Relaxed structures: Fm-3m Ir(100) on P63/mmc MnAs(10-10)

6 cells of Ir(100) on 2 of MnAs(10-10), with [001] along [1-210]; the film is strained by −1.1% and −2.5% in the plane and +1.4% along its normal. The learned potential PET-MAD placed the film on the substrate, for up to three pairs of terminations. DFT then relaxed up to 6 Å on each side of the interface, with the rest of the substrate held and the rest of the film rigid, and the same atoms of each slab alone.

The interface (As16Ir42Mn16), relaxed in r2SCAN+rVV10:
74
Lattice="3.736 0 0 0 11.3716 0 0 0 38.4" pbc="T T F"
As 0 1.421 6.588
As 0 7.107 6.588
Mn 1.868 0 7.667
Mn 1.868 2.843 7.667
Mn 1.868 5.686 7.667
Mn 1.868 8.529 7.667
As 0 4.264 8.745
As 0 9.95 8.745
As 1.868 1.421 9.824
As 1.868 7.107 9.824
Mn 0 0 10.902
Mn 0 2.843 10.902
Mn 0 5.686 10.902
Mn 0 8.529 10.902
As 1.868 4.264 11.981
As 1.868 9.95 11.981
As 0 1.421 13.059
As 0 7.107 13.059
Mn 1.868 0.033 14.101
Mn 1.868 2.875 14.146
Mn 1.868 8.498 14.102
Mn 1.868 5.651 14.15
As 0 9.955 15.004
As 0 4.257 15.275
As 1.868 1.502 16.302
As 1.868 7.032 16.304
Mn 0 8.554 17.069
Mn 0 11.357 17.078
As 1.867 9.951 17.807
Mn 0.002 2.406 18.004
Mn 0.002 6.15 18.016
As 1.871 4.278 18.268
Ir 0.003 0.489 19.93
Ir 0.003 8.07 19.928
Ir 1.871 2.347 19.967
Ir 0.003 4.279 19.954
Ir 1.871 6.211 19.97
Ir 1.871 9.966 20.104
Ir 1.871 0.497 21.874
Ir 0.003 2.372 21.905
Ir 1.871 4.279 21.895
Ir 0.003 6.187 21.906
Ir 1.871 8.062 21.874
Ir 0.003 9.966 21.904
Ir 0.003 0.492 23.838
Ir 1.871 2.394 23.842
Ir 0.003 4.28 23.837
Ir 1.871 6.166 23.843
Ir 0.003 8.068 23.838
Ir 1.871 9.965 23.869
Ir 1.871 0.489 25.787
Ir 0.003 2.385 25.787
Ir 1.871 4.28 25.787
Ir 0.003 6.175 25.787
Ir 1.871 8.071 25.787
Ir 0.003 9.966 25.787
Ir 0.003 0.489 27.742
Ir 1.871 2.384 27.742
Ir 0.003 4.279 27.742
Ir 1.871 6.174 27.742
Ir 0.003 8.069 27.742
Ir 1.871 9.965 27.742
Ir 1.873 0.487 29.69
Ir 0.005 2.383 29.69
Ir 1.873 4.278 29.69
Ir 0.005 6.173 29.69
Ir 1.873 8.069 29.69
Ir 0.005 9.964 29.69
Ir 0.007 0.487 31.553
Ir 1.875 2.383 31.553
Ir 0.007 4.278 31.553
Ir 1.875 6.173 31.553
Ir 0.007 8.069 31.553
Ir 1.875 9.964 31.553

The strained slab of Fm-3m Ir(100) alone (Ir42), relaxed in r2SCAN+rVV10:
42
Lattice="3.736 0 0 0 11.3716 0 0 0 25.6" pbc="T T F"
Ir 0.005 0.485 7.035
Ir 1.873 2.38 7.034
Ir 0.005 4.275 7.035
Ir 1.873 6.17 7.034
Ir 0.005 8.065 7.035
Ir 1.873 9.961 7.034
Ir 1.873 0.485 8.894
Ir 0.005 2.38 8.894
Ir 1.873 4.275 8.894
Ir 0.005 6.17 8.894
Ir 1.873 8.066 8.893
Ir 0.005 9.961 8.894
Ir 0.005 0.485 10.864
Ir 1.873 2.38 10.865
Ir 0.005 4.275 10.865
Ir 1.873 6.171 10.865
Ir 0.005 8.066 10.865
Ir 1.873 9.961 10.865
Ir 1.873 0.485 12.8
Ir 0.005 2.38 12.8
Ir 1.873 4.275 12.8
Ir 0.005 6.171 12.8
Ir 1.873 8.066 12.8
Ir 0.005 9.961 12.8
Ir 0.005 0.484 14.755
Ir 1.873 2.379 14.755
Ir 0.005 4.274 14.755
Ir 1.873 6.17 14.755
Ir 0.005 8.065 14.755
Ir 1.873 9.96 14.755
Ir 1.875 0.483 16.702
Ir 0.007 2.378 16.702
Ir 1.875 4.274 16.702
Ir 0.007 6.169 16.702
Ir 1.875 8.064 16.702
Ir 0.007 9.959 16.702
Ir 0.009 0.483 18.565
Ir 1.877 2.378 18.565
Ir 0.009 4.273 18.565
Ir 1.877 6.169 18.565
Ir 0.009 8.064 18.565
Ir 1.877 9.959 18.565
